Relaxed structures: Ag3Sn with Au on 4 of 18 Ag sites and Zn on 1 of 6 Sn sites

The cell and atoms relaxed within their starting symmetry. The learned potential PET-MAD chose the sites of any additives.

The crystal (Ag14Au4Sn5Zn), relaxed in r2SCAN:
24
Lattice="7.0875 -0.0203 0.0246 3.2367 6.8588 -0.0422 0.6007 1.4918 9.0846" pbc="T T T"
Ag 4.548 4.984 0.265
Ag 2.276 3.122 0.502
Sn 6.459 2.82 1.064
Ag 4.13 0.976 1.215
Ag 1.313 0.66 1.8
Sn 9.28 5.684 2.027
Au 6.419 5.327 2.582
Ag 4.148 3.531 2.756
Ag 8.376 3.191 3.358
Au 6.093 1.428 3.6
Sn 3.253 1.022 4.086
Ag 4.139 6.066 4.249
Ag 8.368 5.657 4.821
Zn 6.064 3.886 5.014
Au 3.305 3.585 5.524
Ag 0.872 1.787 5.77
Ag 5.194 1.415 6.336
Au 6.1 6.303 6.47
Sn 3.251 6.081 7.036
Ag 7.976 4.22 7.254
Ag 5.188 3.909 7.806
Sn 2.853 2.072 8.001
Ag 7.032 1.768 8.601
Ag 7.985 6.754 8.75
